Relaxed structures from a DFT study of the intrinsic stacking fault on (111) in a random zinc-blende Ga0.75Al0.25Sb alloy

They can include metastable forms and reference structures, such as a clean host or a free molecule. Learned potentials proposed many of the starting structures, and made any amorphous part.

The alloy (18 Al, 54 Ga and 72 Sb atoms), relaxed in r2SCAN:
144
Lattice="13.0355 -7.5261 0 0 15.0521 0 -2.1726 1.2543 21.3203" pbc="T T T"
Ga 6.514 -1.259 0.447
Ga 10.869 -1.27 0.445
Al 8.686 2.507 0.44
Al 0.01 10.03 0.442
Ga 8.689 -5.01 0.457
Ga 2.184 -1.248 0.457
Ga 0.003 2.513 0.461
Ga 4.338 2.509 0.452
Ga 2.173 6.267 0.457
Ga 6.506 6.281 0.452
Al 10.865 6.281 0.452
Ga 4.351 10.037 0.453
Sb 8.689 -5.007 3.128
Sb 6.504 -1.258 3.119
Sb 10.877 -1.265 3.117
Sb -0.003 2.508 3.131
Sb 4.331 2.5 3.121
Sb 8.691 2.51 3.123
Sb 2.175 6.268 3.127
Sb 6.515 6.289 3.122
Sb 10.866 6.283 3.133
Sb 0.016 10.025 3.127
Sb 4.344 10.035 3.126
Sb 2.165 13.793 3.128
Ga 6.511 -3.76 4.01
Ga 10.865 -3.765 4.018
Ga 0.002 0.005 4.022
Ga 4.331 -0.007 4.011
Al 8.693 -0.009 4.01
Ga 2.167 3.76 4.013
Al 6.508 3.768 4.011
Al 10.874 3.762 4.018
Ga 0.007 7.517 4.018
Ga 4.339 7.53 4.014
Ga 8.692 7.539 4.011
Ga 2.178 11.287 4.021
Sb 10.865 -3.762 6.675
Sb 6.514 -3.747 6.666
Sb 0.001 -0.002 6.678
Sb 4.333 -0.002 6.668
Sb 8.701 -0.004 6.68
Sb 2.168 3.758 6.669
Sb 6.507 3.772 6.68
Sb 10.875 3.754 6.683
Sb -0.001 7.519 6.675
Sb 4.336 7.524 6.67
Sb 8.702 7.533 6.666
Sb 2.174 11.286 6.678
Ga 10.87 -6.267 7.557
Ga 4.34 -2.503 7.557
Ga 8.691 -2.512 7.558
Ga 10.871 1.25 7.566
Ga 2.168 1.253 7.559
Al 6.515 1.252 7.564
Ga 0.004 5.013 7.557
Ga 4.328 5.018 7.558
Al 8.698 5.018 7.566
Ga 2.166 8.775 7.555
Al 6.521 8.788 7.553
Ga 0.006 12.542 7.564
Sb 10.868 -6.271 10.217
Sb 4.345 -2.498 10.216
Sb 8.684 -2.515 10.215
Sb 2.174 1.254 10.218
Sb 6.518 1.255 10.232
Sb 10.863 1.26 10.22
Sb 0.007 5.006 10.215
Sb 4.338 5.014 10.215
Sb 8.703 5.013 10.235
Sb 2.168 8.772 10.213
Sb 6.53 8.782 10.221
Sb 0.007 12.544 10.22
Ga 8.697 -5.017 11.109
Ga 6.518 -1.254 11.105
Al 10.864 -1.257 11.106
Ga 2.172 -1.248 11.097
Ga 0.004 2.503 11.105
Ga 4.341 2.511 11.106
Ga 8.691 2.506 11.113
Ga 2.168 6.264 11.103
Al 6.52 6.268 11.115
Ga 10.873 6.276 11.108
Ga 0.001 10.034 11.096
Al 4.348 10.036 11.107
Sb 8.691 -5.017 13.767
Sb 6.522 -1.261 13.761
Sb 10.861 -1.253 13.776
Sb 2.162 -1.249 13.754
Sb -0.002 2.516 13.765
Sb 4.34 2.523 13.762
Sb 8.677 2.503 13.769
Sb 2.168 6.273 13.763
Sb 6.514 6.272 13.783
Sb 10.863 6.284 13.764
Sb -0.002 10.024 13.754
Sb 4.354 10.031 13.776
Ga 10.859 -3.761 14.65
Ga -0.001 0.009 14.646
Al 4.342 0.005 14.649
Ga 2.171 3.768 14.648
Ga 8.689 7.529 14.649
Ga 6.525 -3.762 14.653
Ga 8.687 -0.005 14.655
Ga 6.511 3.764 14.658
Al 10.86 3.762 14.651
Ga 0 7.524 14.651
Ga 4.338 7.521 14.659
Al 2.171 11.287 14.653
Sb 6.517 -3.752 17.309
Sb 10.854 -3.758 17.304
Sb 0.014 -0.004 17.305
Sb 4.348 -0.002 17.321
Sb 8.689 0.004 17.312
Sb 2.178 3.755 17.307
Sb 6.515 3.756 17.315
Sb 10.87 3.763 17.321
Sb 0.001 7.54 17.307
Sb 4.329 7.521 17.313
Sb 8.692 7.516 17.306
Sb 2.176 11.29 17.324
Al 10.869 -6.274 18.201
Ga 4.346 -2.506 18.211
Ga 8.686 -2.501 18.2
Ga 6.517 1.249 18.208
Ga 2.18 1.25 18.204
Ga 10.862 1.253 18.2
Al 0 5.022 18.201
Ga 4.341 5.013 18.2
Ga 8.69 5.009 18.193
Ga 2.167 8.785 18.209
Al 6.511 8.78 18.201
Ga 0.009 12.546 18.209
Sb 10.878 -6.263 20.884
Sb 4.347 -2.51 20.882
Sb 8.692 -2.519 20.875
Sb 6.52 1.238 20.877
Sb 10.866 1.237 20.871
Sb 2.177 1.258 20.877
Sb -0.002 5.018 20.887
Sb 4.329 5.025 20.874
Sb 8.692 5.02 20.864
Sb 2.163 8.784 20.881
Sb 6.506 8.79 20.884
Sb 0.015 12.554 20.877

The alloy (18 Al, 54 Ga and 72 Sb atoms), relaxed in r2SCAN:
144
Lattice="13.0355 -7.5261 0 0 15.0521 0 0 -2.5087 21.3208" pbc="T T T"
Ga 6.51 -1.252 0.448
Al 10.86 -1.258 0.441
Ga 8.679 2.522 0.447
Al 2.182 6.265 0.45
Al 0.002 10.044 0.442
Ga 4.355 10.04 0.449
Ga 8.689 -5.022 0.453
Ga 2.179 -1.25 0.459
Ga 0.002 2.494 0.455
Ga 4.348 2.503 0.456
Ga 6.52 6.274 0.457
Ga 10.859 6.275 0.463
Sb 8.677 -5.021 3.122
Sb 2.174 -1.256 3.13
Sb 6.504 -1.261 3.118
Sb 10.865 -1.254 3.123
Sb 0.013 2.498 3.123
Sb 4.35 2.502 3.127
Sb 8.689 2.527 3.119
Sb 2.188 6.262 3.131
Sb 6.514 6.272 3.129
Sb 10.861 6.28 3.131
Sb 0.002 10.048 3.126
Sb 4.337 10.029 3.123
Ga 6.502 -3.77 4.008
Al 10.866 -3.772 4.013
Ga 0.004 -0.005 4.017
Ga 4.341 -0.004 4.015
Al 8.682 0.006 4.008
Ga 2.181 3.753 4.018
Ga 6.513 3.766 4.014
Ga 10.865 3.774 4.012
Al 0.011 7.528 4.017
Ga 4.349 7.526 4.022
Ga 8.683 7.528 4.011
Ga 2.175 11.293 4.02
Sb 6.505 -3.765 6.667
Sb 10.873 -3.767 6.683
Sb 0.003 0.001 6.675
Sb 4.341 -0.005 6.67
Sb 8.679 0.009 6.677
Sb 2.173 3.756 6.675
Sb 6.508 3.761 6.671
Sb 10.875 3.77 6.667
Sb 0.012 7.518 6.681
Sb 4.348 7.524 6.679
Sb 8.686 7.543 6.667
Sb 2.174 11.288 6.677
Ga 10.864 -6.275 7.559
Ga 4.34 -2.509 7.559
Al 8.686 -2.509 7.563
Ga 2.176 1.251 7.558
Ga 6.501 1.256 7.559
Al 10.87 1.254 7.566
Ga 0.009 5.014 7.564
Ga 4.338 5.014 7.556
Al 8.694 5.025 7.553
Ga 2.178 8.78 7.564
Ga 6.512 8.788 7.557
Ga 0.007 12.549 7.557
Sb 10.855 -6.275 10.215
Sb 4.345 -2.505 10.218
Sb 8.688 -2.504 10.231
Sb 2.177 1.247 10.217
Sb 6.509 1.255 10.216
Sb 10.873 1.254 10.234
Sb -0.001 5.026 10.219
Sb 4.339 5.012 10.214
Sb 8.701 5.023 10.221
Sb 2.178 8.785 10.219
Sb 6.516 8.796 10.217
Sb 0.003 12.547 10.217
Ga 8.69 -5.015 11.105
Ga 2.175 -1.258 11.106
Ga 6.513 -1.25 11.106
Ga 10.862 -1.255 11.112
Al -0.001 2.509 11.107
Ga 4.339 2.504 11.103
Al 8.691 2.508 11.114
Ga 2.172 6.273 11.096
Al 6.52 6.275 11.107
Ga 10.869 6.274 11.109
Ga 0.009 10.041 11.106
Ga 4.343 10.044 11.097
Sb 8.698 -5.028 13.762
Sb 2.174 -1.251 13.766
Sb 10.852 -1.264 13.768
Sb 6.516 -1.244 13.762
Sb 0 2.505 13.778
Sb 4.343 2.506 13.763
Sb 8.688 2.505 13.781
Sb 2.172 6.257 13.754
Sb 6.529 6.263 13.777
Sb 10.866 6.268 13.767
Sb 0.002 10.044 13.762
Sb 4.338 10.037 13.754
Al 6.518 -3.761 14.65
Ga 4.347 0.002 14.648
Ga 10.863 3.761 14.648
Ga 2.173 11.295 14.647
Ga 13.033 -7.529 14.651
Ga 10.861 -3.771 14.657
Ga 8.686 -0.002 14.656
Al 13.034 -0.003 14.65
Ga 2.174 3.758 14.652
Ga 6.513 3.754 14.659
Al 4.345 7.521 14.652
Ga 8.7 7.523 14.654
Sb 13.026 -7.526 17.305
Sb 6.521 -3.763 17.322
Sb 10.859 -3.76 17.315
Sb 4.353 -0.008 17.306
Sb 8.688 -0.003 17.314
Sb 2.175 3.775 17.309
Sb 6.503 3.757 17.313
Sb 10.862 3.752 17.305
Sb 0.003 7.532 17.321
Sb 4.348 7.53 17.322
Sb 8.688 7.535 17.311
Sb 2.187 11.287 17.306
Ga 10.859 -6.268 18.199
Ga 4.352 -2.512 18.204
Ga 8.687 -2.506 18.208
Ga 13.034 -2.504 18.192
Ga 6.516 1.25 18.201
Ga 10.857 1.249 18.201
Al 2.172 1.254 18.199
Ga 4.344 5.024 18.205
Al 8.686 5.014 18.203
Ga 2.18 8.784 18.208
Ga 6.518 8.785 18.21
Al 0.002 12.536 18.203
Sb 10.864 -6.289 20.873
Sb 4.344 -2.507 20.877
Sb 8.678 -2.499 20.877
Sb 2.173 1.238 20.882
Sb 6.508 1.26 20.876
Sb 10.85 1.265 20.873
Sb 0.004 5.016 20.863
Sb 4.357 5.023 20.875
Sb 8.69 5.016 20.888
Sb 2.187 8.792 20.876
Sb 6.525 8.784 20.88
Sb 0 12.533 20.888

The alloy (18 Al, 54 Ga and 72 Sb atoms), relaxed in r2SCAN:
144
Lattice="13.0355 -7.5261 0 0 15.0521 0 2.1726 1.2543 21.3211" pbc="T T T"
Ga 10.861 -1.261 0.448
Ga 6.528 -1.248 0.448
Ga 8.681 2.511 0.447
Al 13.031 2.507 0.439
Al 4.357 10.03 0.444
Ga 13.031 -5.011 0.462
Ga 4.351 2.51 0.457
Ga 2.177 6.258 0.452
Ga 6.516 6.265 0.455
Ga 10.852 6.281 0.459
Ga 8.697 10.038 0.459
Al 2.176 13.81 0.45
Sb 13.033 -5.008 3.131
Sb 6.511 -1.259 3.122
Sb 10.85 -1.259 3.119
Sb 4.345 2.507 3.128
Sb 8.675 2.502 3.118
Sb 13.037 2.51 3.121
Sb 2.186 6.263 3.121
Sb 6.519 6.266 3.126
Sb 10.862 6.288 3.127
Sb 4.363 10.025 3.127
Sb 8.69 10.036 3.13
Sb 2.178 13.812 3.131
Ga 10.857 -3.759 4.014
Ga 4.35 0.005 4.022
Ga 8.676 -0.007 4.007
Al 13.038 -0.008 4.011
Ga 2.177 3.76 4.015
Ga 6.512 3.759 4.014
Al 10.853 3.766 4.011
Ga 4.353 7.518 4.018
Ga 8.684 7.529 4.013
Ga 13.039 7.538 4.012
Al 2.185 11.289 4.016
Ga 6.524 11.289 4.02
Sb 10.859 -3.746 6.668
Sb 4.347 -0.001 6.678
Sb 8.678 -0.002 6.666
Sb 13.046 -0.004 6.681
Sb 2.176 3.764 6.674
Sb 6.513 3.757 6.669
Sb 10.852 3.771 6.679
Sb 4.345 7.519 6.675
Sb 8.68 7.524 6.67
Sb 13.048 7.534 6.668
Sb 2.185 11.281 6.68
Sb 6.52 11.287 6.678
Ga 8.684 -2.501 7.557
Ga 13.037 -2.512 7.558
Ga 2.18 1.259 7.558
Ga 6.513 1.253 7.56
Al 10.858 1.252 7.564
Ga 4.348 5.012 7.558
Ga 8.672 5.018 7.558
Al 13.043 5.017 7.566
Ga 2.181 8.776 7.565
Ga 6.51 8.776 7.555
Al 10.865 8.787 7.553
Ga 4.35 12.542 7.564
Sb 8.686 -2.497 10.217
Sb 13.026 -2.516 10.215
Sb 2.174 1.255 10.218
Sb 6.516 1.255 10.218
Sb 10.859 1.255 10.232
Sb 4.347 5.006 10.216
Sb 8.679 5.015 10.215
Sb 13.044 5.013 10.234
Sb 2.17 8.786 10.219
Sb 6.509 8.772 10.214
Sb 10.871 8.782 10.221
Sb 4.348 12.545 10.219
Ga 13.04 -5.018 11.109
Ga 10.861 -1.255 11.105
Ga 6.514 -1.248 11.098
Ga 4.347 2.503 11.106
Ga 8.684 2.511 11.105
Ga 13.034 2.506 11.111
Al 2.17 6.269 11.106
Ga 6.51 6.265 11.103
Al 10.862 6.268 11.114
Ga 4.343 10.034 11.096
Al 8.691 10.036 11.107
Ga 2.18 13.802 11.107
Sb 13.041 -5.018 13.767
Sb 10.873 -1.262 13.761
Sb 6.512 -1.248 13.756
Sb 4.348 2.516 13.767
Sb 8.69 2.524 13.761
Sb 13.026 2.503 13.767
Sb 2.175 6.272 13.777
Sb 6.517 6.274 13.763
Sb 10.863 6.272 13.781
Sb 4.348 10.025 13.755
Sb 8.705 10.031 13.777
Sb 2.177 13.81 13.764
Ga 4.347 0.01 14.649
Al 8.693 0.005 14.648
Ga 6.52 3.769 14.648
Ga 13.037 7.527 14.649
Ga 10.875 -3.763 14.653
Ga 13.035 -0.004 14.656
Ga 2.172 3.764 14.651
Ga 10.861 3.764 14.656
Ga 4.347 7.524 14.651
Ga 8.688 7.52 14.659
Al 2.172 11.288 14.651
Al 6.52 11.287 14.654
Sb 10.864 -3.755 17.31
Sb 4.359 -0.001 17.308
Sb 8.696 0 17.319
Sb 13.033 0.003 17.314
Sb 2.163 3.766 17.307
Sb 6.523 3.757 17.306
Sb 10.86 3.758 17.314
Sb 4.344 7.538 17.308
Sb 8.675 7.52 17.313
Sb 13.034 7.514 17.305
Sb 2.172 11.289 17.323
Sb 6.523 11.29 17.324
Ga 8.696 -2.503 18.207
Ga 13.031 -2.501 18.202
Al 2.171 1.251 18.203
Ga 6.53 1.253 18.201
Ga 10.864 1.254 18.209
Al 4.344 5.02 18.202
Ga 8.689 5.012 18.2
Ga 13.029 5.011 18.203
Ga 2.17 8.779 18.203
Ga 6.512 8.78 18.204
Al 10.858 8.777 18.203
Ga 4.349 12.543 18.2
Sb 8.708 -2.502 20.876
Sb 13.036 -2.51 20.877
Sb 2.16 1.264 20.885
Sb 6.531 1.264 20.872
Sb 10.869 1.258 20.879
Sb 4.345 5.008 20.887
Sb 8.687 5.017 20.875
Sb 13.019 5.028 20.875
Sb 2.174 8.763 20.874
Sb 6.518 8.765 20.874
Sb 10.854 8.784 20.889
Sb 4.349 12.548 20.868

The alloy (18 Al, 54 Ga and 72 Sb atoms), relaxed in r2SCAN:
144
Lattice="13.0355 -7.5261 0 0 15.0521 0 0 -2.5087 21.3209" pbc="T T T"
Ga 10.861 -6.27 0.436
Ga 4.353 -2.503 0.43
Ga 8.686 -2.515 0.426
Ga 2.174 1.259 0.443
Ga 6.508 1.255 0.425
Al 10.857 1.254 0.426
Ga 0.001 5.008 0.427
Ga 4.349 5.014 0.438
Ga 8.682 5.018 0.437
Al 2.184 8.78 0.429
Ga 6.52 8.777 0.435
Al 0 12.553 0.435
Sb 10.865 -6.289 3.105
Sb 4.344 -2.503 3.104
Sb 8.681 -2.515 3.097
Sb 2.17 1.252 3.113
Sb 6.502 1.263 3.098
Sb 10.865 1.265 3.107
Sb 0.009 5.013 3.097
Sb 4.345 5.024 3.11
Sb 8.686 5.015 3.11
Sb 2.192 8.792 3.112
Sb 6.518 8.778 3.107
Sb 0.007 12.543 3.119
Ga 6.509 -3.766 3.995
Al 10.866 -3.773 3.997
Ga 0.003 -0.004 4.009
Ga 4.342 0.002 3.999
Al 8.68 0.006 3.996
Ga 2.178 3.761 4
Ga 6.509 3.765 4
Ga 10.866 3.774 4.004
Al 0.014 7.53 3.999
Ga 4.353 7.528 4.011
Ga 8.688 7.524 3.995
Ga 2.182 11.296 4.013
Sb 6.504 -3.767 6.668
Sb 10.874 -3.767 6.681
Sb 0.002 0.002 6.68
Sb 4.34 -0.005 6.67
Sb 8.677 0.008 6.678
Sb 2.172 3.758 6.674
Sb 6.505 3.759 6.672
Sb 10.877 3.769 6.671
Sb 0.015 7.516 6.679
Sb 4.347 7.522 6.682
Sb 8.686 7.542 6.665
Sb 2.175 11.288 6.683
Ga 10.862 -6.275 7.564
Ga 4.341 -2.509 7.566
Al 8.686 -2.512 7.565
Ga 2.176 1.251 7.562
Ga 6.499 1.254 7.565
Al 10.87 1.251 7.566
Ga 0.008 5.013 7.571
Ga 4.336 5.012 7.563
Al 8.692 5.023 7.554
Ga 2.178 8.778 7.57
Ga 6.513 8.786 7.562
Ga 0.008 12.548 7.566
Sb 10.854 -6.277 10.22
Sb 4.345 -2.507 10.223
Sb 8.688 -2.506 10.234
Sb 13.034 -2.501 10.224
Sb 2.177 1.245 10.22
Sb 6.508 1.252 10.221
Sb 10.874 1.25 10.235
Sb 4.338 5.01 10.22
Sb 8.701 5.02 10.223
Sb 2.177 8.782 10.225
Sb 6.516 8.793 10.221
Sb 0.003 12.545 10.224
Ga 8.689 -5.015 11.109
Ga 2.176 -1.258 11.11
Ga 6.514 -1.252 11.11
Ga 10.861 -1.256 11.116
Al -0.001 2.508 11.11
Ga 4.339 2.502 11.108
Al 8.693 2.506 11.116
Ga 2.171 6.272 11.102
Al 6.52 6.274 11.111
Ga 10.868 6.273 11.112
Ga 0.008 10.039 11.111
Ga 4.343 10.042 11.101
Sb 8.697 -5.023 13.766
Sb 10.852 -1.259 13.772
Sb 2.173 -1.245 13.77
Sb 6.515 -1.239 13.766
Sb 0 2.512 13.78
Sb 4.343 2.511 13.768
Sb 8.69 2.509 13.784
Sb 2.172 6.262 13.76
Sb 6.53 6.268 13.78
Sb 10.866 6.274 13.77
Sb 0.002 10.048 13.767
Sb 4.336 10.041 13.758
Ga 13.033 -7.522 14.653
Al 6.516 -3.758 14.652
Ga 10.86 -3.767 14.66
Ga 4.346 0.006 14.654
Ga 8.686 0.001 14.66
Al 13.033 -0.001 14.657
Ga 2.174 3.761 14.656
Ga 6.515 3.757 14.661
Ga 10.863 3.766 14.652
Al 4.346 7.524 14.657
Ga 8.7 7.527 14.658
Ga 2.172 11.3 14.651
Sb 13.025 -7.522 17.308
Sb 6.519 -3.768 17.324
Sb 10.859 -3.761 17.317
Sb 4.353 -0.01 17.312
Sb 8.688 -0.009 17.317
Sb 10.864 3.749 17.308
Sb 2.174 3.774 17.313
Sb 6.505 3.753 17.315
Sb 0.002 7.525 17.329
Sb 4.348 7.524 17.328
Sb 8.689 7.533 17.316
Sb 2.186 11.284 17.31
Ga 10.858 -6.265 18.201
Ga 4.352 -2.515 18.204
Ga 8.686 -2.514 18.207
Ga 13.033 -2.511 18.2
Ga 6.518 1.247 18.201
Ga 10.857 1.247 18.198
Al 2.174 1.256 18.2
Ga 4.345 5.016 18.205
Al 8.687 5.012 18.201
Ga 2.179 8.781 18.205
Ga 6.517 8.781 18.21
Al 0.002 12.541 18.199
Sb 10.861 -6.274 20.861
Sb 4.34 -2.505 20.862
Sb 8.676 -2.516 20.861
Sb 2.178 1.253 20.871
Sb 6.515 1.254 20.861
Sb 10.853 1.264 20.855
Sb 0.003 5.007 20.856
Sb 4.359 5.007 20.86
Sb 8.691 5.017 20.872
Sb 2.182 8.791 20.858
Sb 6.519 8.774 20.865
Sb 0.002 12.56 20.869

The alloy (18 Al, 54 Ga and 72 Sb atoms), relaxed in r2SCAN:
144
Lattice="13.0355 -7.5261 0 0 15.0521 0 2.1726 1.2543 21.321" pbc="T T T"
Ga 8.687 -2.513 0.43
Ga 13.033 -2.52 0.431
Al 10.853 1.249 0.427
Ga 2.175 1.26 0.44
Ga 6.511 1.253 0.429
Ga 4.348 5.013 0.437
Ga 8.677 5.02 0.43
Al 13.034 5.03 0.431
Al 2.182 8.776 0.425
Ga 6.521 8.777 0.437
Ga 10.859 8.787 0.443
Ga 4.358 12.551 0.427
Sb 8.692 -2.511 3.104
Sb 13.036 -2.525 3.102
Sb 10.853 1.247 3.109
Sb 2.181 1.254 3.11
Sb 6.516 1.258 3.103
Sb 4.343 5.016 3.109
Sb 8.674 5.024 3.101
Sb 13.037 5.027 3.11
Sb 2.184 8.774 3.106
Sb 6.516 8.785 3.109
Sb 10.859 8.78 3.113
Sb 4.364 12.554 3.1
Ga 10.861 -3.763 3.998
Ga 4.353 0.004 4.003
Ga 8.678 -0.006 4.001
Al 13.039 -0.01 4.004
Ga 2.174 3.759 4.002
Ga 6.512 3.764 3.999
Al 10.853 3.769 4.003
Ga 4.354 7.521 4.008
Ga 8.682 7.527 3.999
Ga 13.041 7.538 4
Al 2.188 11.293 4
Ga 6.525 11.292 4.003
Sb 10.859 -3.746 6.667
Sb 4.346 -0.002 6.677
Sb 8.674 -0.004 6.671
Sb 13.047 -0.004 6.685
Sb 2.174 3.765 6.675
Sb 6.511 3.758 6.67
Sb 10.85 3.773 6.683
Sb 4.346 7.521 6.678
Sb 8.679 7.521 6.671
Sb 13.052 7.534 6.668
Sb 2.19 11.282 6.679
Sb 6.52 11.286 6.677
Ga 8.684 -2.504 7.563
Ga 13.036 -2.512 7.566
Ga 2.182 1.261 7.564
Ga 6.511 1.254 7.565
Al 10.858 1.252 7.566
Ga 4.347 5.013 7.563
Ga 8.67 5.017 7.566
Al 13.045 5.017 7.566
Ga 2.182 8.778 7.571
Ga 6.511 8.776 7.562
Al 10.866 8.786 7.553
Ga 4.354 12.543 7.57
Sb 8.688 -2.497 10.221
Sb 13.027 -2.515 10.221
Sb 2.176 1.256 10.223
Sb 6.516 1.256 10.223
Sb 10.861 1.256 10.235
Sb 4.349 5.007 10.22
Sb 8.68 5.015 10.221
Sb 13.048 5.014 10.235
Sb 2.172 8.789 10.224
Sb 6.512 8.773 10.219
Sb 10.874 8.783 10.221
Sb 4.35 12.546 10.225
Ga 13.04 -5.018 11.113
Ga 10.862 -1.253 11.109
Ga 6.515 -1.247 11.102
Ga 4.347 2.504 11.111
Ga 8.685 2.51 11.11
Ga 13.034 2.507 11.115
Al 2.171 6.271 11.11
Ga 6.51 6.265 11.108
Al 10.865 6.268 11.116
Ga 4.344 10.035 11.101
Al 8.693 10.036 11.112
Ga 2.181 13.802 11.111
Sb 13.037 -5.02 13.771
Sb 6.506 -1.251 13.759
Sb 10.867 -1.264 13.765
Sb 4.344 2.514 13.771
Sb 8.685 2.521 13.765
Sb 13.022 2.501 13.772
Sb 2.171 6.271 13.78
Sb 6.514 6.271 13.767
Sb 10.861 6.269 13.783
Sb 4.343 10.022 13.76
Sb 8.701 10.027 13.781
Sb 2.173 13.807 13.767
Ga 10.872 -3.765 14.658
Ga 4.343 0.008 14.652
Al 8.687 0.002 14.652
Ga 13.031 -0.006 14.659
Ga 2.169 3.764 14.653
Ga 6.517 3.767 14.653
Ga 10.857 3.762 14.66
Ga 4.345 7.522 14.656
Ga 8.687 7.517 14.661
Ga 13.035 7.526 14.653
Al 2.169 11.286 14.657
Al 6.517 11.284 14.657
Sb 10.865 -3.752 17.315
Sb 4.36 -0.002 17.311
Sb 8.693 -0.001 17.323
Sb 13.034 0.006 17.317
Sb 2.165 3.772 17.308
Sb 6.527 3.757 17.311
Sb 10.863 3.757 17.317
Sb 4.349 7.542 17.313
Sb 8.68 7.519 17.315
Sb 13.039 7.516 17.309
Sb 2.177 11.292 17.329
Sb 6.523 11.291 17.328
Ga 8.693 -2.506 18.21
Ga 13.032 -2.499 18.201
Al 2.176 1.257 18.2
Ga 6.526 1.252 18.203
Ga 10.859 1.252 18.205
Al 4.348 5.023 18.2
Ga 8.691 5.012 18.2
Ga 13.031 5.011 18.199
Ga 2.171 8.781 18.199
Ga 6.521 8.782 18.204
Al 10.862 8.779 18.2
Ga 4.354 12.546 18.207
Sb 8.695 -2.515 20.865
Sb 13.032 -2.51 20.862
Sb 10.848 1.245 20.86
Sb 2.172 1.274 20.869
Sb 6.514 1.26 20.861
Sb 4.348 5.018 20.871
Sb 8.686 5.013 20.86
Sb 13.024 5.024 20.856
Sb 2.172 8.767 20.856
Sb 6.533 8.77 20.86
Sb 10.865 8.783 20.872
Sb 4.356 12.554 20.86

The alloy (18 Al, 54 Ga and 72 Sb atoms), relaxed in r2SCAN:
144
Lattice="13.0355 -7.5261 0 0 15.0521 0 -2.1726 1.2543 21.3209" pbc="T T T"
Ga 10.862 -6.265 0.439
Ga 4.353 -2.504 0.43
Ga 8.689 -2.518 0.427
Al 10.86 1.249 0.425
Ga 2.174 1.26 0.441
Ga 6.509 1.251 0.424
Ga -0.003 5.011 0.436
Ga 4.345 5.016 0.432
Ga 8.683 5.021 0.427
Al 2.179 8.778 0.432
Ga 6.521 8.777 0.439
Al 0.003 12.555 0.435
Sb 10.87 -6.271 3.109
Sb 4.347 -2.51 3.104
Sb 8.692 -2.526 3.099
Sb 6.509 1.248 3.096
Sb 10.875 1.247 3.106
Sb 2.172 1.258 3.111
Sb -0.005 5.016 3.109
Sb 4.33 5.028 3.101
Sb 8.693 5.024 3.097
Sb 2.172 8.785 3.118
Sb 6.512 8.779 3.111
Sb 0.019 12.553 3.116
Ga 6.517 -3.763 3.995
Ga 10.864 -3.769 4.004
Ga 0.006 0.006 4.01
Ga 4.338 -0.004 3.997
Al 8.693 -0.011 3.998
Ga 2.167 3.766 3.998
Al 6.508 3.769 3.994
Al 10.876 3.766 4.001
Ga 0.008 7.52 4.012
Ga 4.338 7.529 4.006
Ga 8.695 7.534 3.991
Ga 2.183 11.292 4.014
Sb 10.864 -3.763 6.677
Sb 6.514 -3.746 6.666
Sb 0 -0.001 6.681
Sb 4.331 -0.002 6.669
Sb 8.7 -0.004 6.682
Sb 2.166 3.759 6.669
Sb 6.504 3.772 6.677
Sb 10.876 3.754 6.679
Sb -0.001 7.52 6.681
Sb 4.335 7.522 6.675
Sb 8.705 7.532 6.663
Sb 2.177 11.287 6.684
Ga 10.869 -6.267 7.565
Ga 4.342 -2.501 7.564
Ga 8.691 -2.512 7.565
Ga 2.166 1.254 7.564
Al 6.513 1.253 7.565
Ga 10.87 1.251 7.571
Ga 0.001 5.012 7.564
Ga 4.326 5.017 7.565
Al 8.697 5.016 7.566
Ga 2.165 8.776 7.564
Al 6.523 8.787 7.552
Ga 0.005 12.542 7.57
Sb 10.866 -6.271 10.223
Sb 4.344 -2.496 10.222
Sb 8.682 -2.514 10.221
Sb 2.173 1.256 10.222
Sb 6.516 1.257 10.234
Sb 10.861 1.262 10.224
Sb 0.004 5.007 10.221
Sb 4.336 5.014 10.22
Sb 8.701 5.014 10.235
Sb 2.166 8.773 10.221
Sb 6.529 8.783 10.221
Sb 0.005 12.545 10.225
Ga 8.696 -5.017 11.113
Ga 6.518 -1.252 11.109
Al 10.862 -1.255 11.11
Ga 2.171 -1.248 11.101
Ga 0.003 2.503 11.11
Ga 4.341 2.51 11.11
Ga 8.689 2.508 11.116
Ga 2.167 6.264 11.107
Al 6.52 6.269 11.116
Ga 10.871 6.275 11.111
Ga -0.001 10.034 11.101
Al 4.349 10.036 11.111
Sb 8.695 -5.019 13.771
Sb 2.165 -1.251 13.759
Sb 6.526 -1.264 13.766
Sb 10.865 -1.255 13.78
Sb 0.003 2.514 13.77
Sb 4.344 2.521 13.766
Sb 8.681 2.501 13.772
Sb 2.173 6.27 13.767
Sb 6.519 6.269 13.783
Sb 10.867 6.281 13.767
Sb 0.002 10.022 13.76
Sb 4.36 10.027 13.78
Ga 6.529 -3.764 14.658
Ga 10.862 -3.762 14.653
Ga 0.001 0.008 14.652
Al 4.345 0.002 14.652
Ga 8.689 -0.006 14.659
Ga 2.175 3.766 14.654
Ga 6.515 3.762 14.66
Al 10.862 3.76 14.656
Ga 0.003 7.522 14.656
Ga 4.344 7.518 14.662
Ga 8.692 7.526 14.652
Al 2.175 11.284 14.656
Sb 6.515 -3.751 17.316
Sb 10.851 -3.755 17.307
Sb 0.01 -0.002 17.311
Sb 4.344 -0.001 17.324
Sb 8.684 0.006 17.317
Sb 2.177 3.757 17.313
Sb 6.514 3.758 17.317
Sb 10.863 3.766 17.329
Sb 0 7.541 17.312
Sb 4.33 7.519 17.316
Sb 8.689 7.515 17.309
Sb 2.174 11.291 17.327
Al 10.862 -6.27 18.199
Ga 4.343 -2.505 18.211
Ga 8.684 -2.499 18.2
Ga 2.176 1.252 18.204
Ga 6.511 1.252 18.206
Ga 10.86 1.255 18.197
Al -0.002 5.023 18.2
Ga 4.343 5.012 18.201
Ga 8.684 5.012 18.199
Ga 2.171 8.784 18.205
Al 6.512 8.78 18.2
Ga 0.005 12.546 18.205
Sb 10.863 -6.253 20.868
Sb 8.69 -2.51 20.86
Sb 6.505 1.245 20.861
Sb 10.867 1.241 20.854
Sb 2.166 1.257 20.862
Sb 0 5.018 20.872
Sb 4.341 5.015 20.861
Sb 8.683 5.025 20.856
Sb 2.186 8.774 20.862
Sb 6.52 8.784 20.872
Sb 4.347 12.537 20.866
Sb 0.011 12.552 20.859
